Relaxed structures from a DFT study of these cases:
- bis(ethylcyclopentadienyl)ruthenium adsorbed on a full inhibitor layer of chlorotrimethylsilane (bound by SiMe3Cl → SiC3H9* + Cl*; 2.2 per nm²) on bare TiN(100)
- the reaction [Cl]* + Ru(EtCp)2 → EtCp* + [Cl]Ru(EtCp) (Ru(EtCp)2 = bis(ethylcyclopentadienyl)ruthenium) at a full inhibitor layer of chlorotrimethylsilane (bound by SiMe3Cl → SiC3H9* + Cl*; 2.2 per nm²) on bare TiN(100)
- bis(ethylcyclopentadienyl)ruthenium adsorbed on a full inhibitor layer of chlorotrimethylsilane (bound by SiMe3Cl → SiC3H9* + Cl*; 2.2 per nm²), less one molecule per cell, on bare TiN(100)
- the reaction [Cl]* + Ru(EtCp)2 → EtCp* + [Cl]Ru(EtCp) (Ru(EtCp)2 = bis(ethylcyclopentadienyl)ruthenium) at a full inhibitor layer of chlorotrimethylsilane (bound by SiMe3Cl → SiC3H9* + Cl*; 2.2 per nm²), less one molecule per cell, on bare TiN(100)

They can include metastable forms and reference structures, such as a clean host or a free molecule. Learned potentials proposed many of the starting structures, and made any amorphous part.

A slab (C16Cl2H36N80Si3Ti80), relaxed in r2SCAN+rVV10 with the first 80 atoms held:
217
Lattice="13.3585 0 0 0 13.3585 0 0 0 27.5" pbc="T T F"
N 0 0 6
N 6.679 0 6
Ti 4.676 0.668 6
Ti 11.355 0.668 6
N 2.672 1.336 6
N 9.351 1.336 6
Ti 0.668 2.004 6
Ti 7.347 2.004 6
N 5.343 2.672 6
N 12.023 2.672 6
Ti 3.34 3.34 6
Ti 10.019 3.34 6
N 1.336 4.008 6
N 8.015 4.008 6
Ti 6.011 4.676 6
Ti 12.691 4.676 6
N 4.008 5.343 6
N 10.687 5.343 6
Ti 2.004 6.011 6
Ti 8.683 6.011 6
N 0 6.679 6
N 6.679 6.679 6
Ti 4.676 7.347 6
Ti 11.355 7.347 6
N 2.672 8.015 6
N 9.351 8.015 6
Ti 0.668 8.683 6
Ti 7.347 8.683 6
N 5.343 9.351 6
N 12.023 9.351 6
Ti 3.34 10.019 6
Ti 10.019 10.019 6
N 1.336 10.687 6
N 8.015 10.687 6
Ti 6.011 11.355 6
Ti 12.691 11.355 6
N 4.008 12.023 6
N 10.687 12.023 6
Ti 2.004 12.691 6
Ti 8.683 12.691 6
Ti 0 0 8.112
Ti 6.679 0 8.112
N 4.676 0.668 8.112
N 11.355 0.668 8.112
Ti 2.672 1.336 8.112
Ti 9.351 1.336 8.112
N 0.668 2.004 8.112
N 7.347 2.004 8.112
Ti 5.343 2.672 8.112
Ti 12.023 2.672 8.112
N 3.34 3.34 8.112
N 10.019 3.34 8.112
Ti 1.336 4.008 8.112
Ti 8.015 4.008 8.112
N 6.011 4.676 8.112
N 12.691 4.676 8.112
Ti 4.008 5.343 8.112
Ti 10.687 5.343 8.112
N 2.004 6.011 8.112
N 8.683 6.011 8.112
Ti 0 6.679 8.112
Ti 6.679 6.679 8.112
N 4.676 7.347 8.112
N 11.355 7.347 8.112
Ti 2.672 8.015 8.112
Ti 9.351 8.015 8.112
N 0.668 8.683 8.112
N 7.347 8.683 8.112
Ti 5.343 9.351 8.112
Ti 12.023 9.351 8.112
N 3.34 10.019 8.112
N 10.019 10.019 8.112
Ti 1.336 10.687 8.112
Ti 8.015 10.687 8.112
N 6.011 11.355 8.112
N 12.691 11.355 8.112
Ti 4.008 12.023 8.112
Ti 10.687 12.023 8.112
N 2.004 12.691 8.112
N 8.683 12.691 8.112
N 6.681 0.001 10.249
Ti 4.679 0.665 10.223
Ti 11.378 0.653 10.239
N 2.673 1.338 10.235
Ti 0.653 1.952 10.227
Ti 7.362 1.999 10.237
N 5.343 2.678 10.243
N 12.023 2.674 10.239
Ti 3.324 3.346 10.232
Ti 10.003 3.32 10.233
N 8.016 4.008 10.249
Ti 6.03 4.696 10.228
Ti 12.712 4.697 10.23
N 10.686 5.337 10.249
Ti 8.666 6.018 10.236
Ti 1.989 6.056 10.23
N 6.678 6.681 10.242
N 13.356 6.678 10.248
Ti 4.68 7.349 10.231
Ti 11.376 7.337 10.232
Ti 0.675 8.658 10.225
Ti 7.34 8.676 10.232
Ti 3.335 9.997 10.229
Ti 9.993 10.028 10.227
N 1.336 10.682 10.238
N 8.018 10.69 10.246
Ti 6.055 11.341 10.226
Ti 12.708 11.398 10.231
N 4.005 12.017 10.242
N 10.686 12.021 10.248
Ti 1.957 12.712 10.22
Ti 8.684 12.707 10.24
N 13.353 13.357 10.228
N 9.359 1.334 10.274
N 1.336 4.008 10.253
N 4.003 5.348 10.251
N 2.676 8.021 10.275
N 9.355 8.015 10.254
N 5.343 9.352 10.254
N 12.023 9.362 10.258
Ti 2.636 1.322 12.23
Ti 12.042 2.62 12.225
Ti 5.326 2.669 12.231
Ti 4.011 5.354 12.246
Ti 12.01 9.34 12.245
Ti 1.329 10.706 12.228
Ti 4.025 12.026 12.211
Ti 10.716 12.048 12.247
Ti 6.677 0.01 12.273
N 11.384 0.657 12.313
N 0.667 1.997 12.315
N 10.032 3.344 12.326
Ti 1.349 4.028 12.255
Ti 8.01 4.008 12.282
N 12.692 4.638 12.298
N 5.991 4.661 12.335
Ti 10.696 5.335 12.26
N 2.009 6.005 12.347
N 8.703 6.012 12.339
N 4.683 7.347 12.346
Ti 9.345 8.017 12.253
Ti 5.339 9.344 12.27
N 3.342 10.048 12.342
N 5.981 11.363 12.308
N 12.698 11.36 12.331
N 2.006 12.691 12.305
N 8.697 12.7 12.333
N 4.66 0.666 12.371
N 7.331 2.008 12.353
N 3.333 3.34 12.392
Ti 6.675 6.679 12.41
Ti 13.351 6.692 12.405
N 11.344 7.357 12.368
N 0.652 8.697 12.351
N 7.351 8.684 12.362
N 10.029 10.023 12.396
Ti 8.035 10.694 12.401
Ti 9.333 1.354 12.452
Ti 2.666 8.027 12.474
Ti 0.029 13.319 12.968
H 8.638 4.16 14.487
H 7.064 0.29 14.647
H 0.973 3.726 14.597
H 11.247 4.032 14.65
H 10.505 5.651 14.656
H 5.466 12.825 14.748
Cl 9.404 1.419 14.809
H 6.959 3.625 14.793
Cl 2.714 8.125 14.814
H 4.983 10.205 14.771
Si 13.021 5.902 14.907
H 11.78 10.466 14.902
Si 7.325 11.104 14.905
C 1.056 0.638 14.96
C 13.047 1.024 14.99
H 1.908 1.306 14.962
H 12.66 2.033 15.018
Si 7.061 6.152 14.973
H 6.125 8.87 14.997
C 1.102 12.581 15.047
C 7.72 4.366 15.061
C 11.32 5.037 15.076
H 9.233 7.476 15.099
H 0.111 9.965 15.118
H 1.996 11.972 15.063
C 13.142 12.09 15.138
C 6.501 12.819 15.105
H 11.194 13.175 15.131
C 12.273 13.201 15.075
C 0.978 4.577 15.3
H 1.974 5.028 15.296
C 5.903 9.901 15.292
C 12.714 10.693 15.437
H 4.849 5.382 15.828
C 8.408 7.229 15.78
H 8.029 4.106 16.08
H 11.036 4.932 16.129
H 7.99 8.174 16.129
C 5.591 6.114 16.163
H 5.078 7.073 16.234
H 9.274 10.139 16.186
H 9.294 11.908 16.16
H 6.462 13.104 16.162
H 0.822 4.117 16.283
H 12.068 7.705 16.276
C 8.647 11.031 16.258
C 12.974 7.099 16.362
H 0.477 7.764 16.395
H 5.628 9.867 16.352
H 8.854 6.724 16.643
C 12.468 10.566 16.946
H 5.916 5.816 17.166
H 12.09 9.579 17.203
H 12.914 6.555 17.312
H 8.205 11.056 17.259
H 11.741 11.31 17.275
H 0.038 10.729 17.496
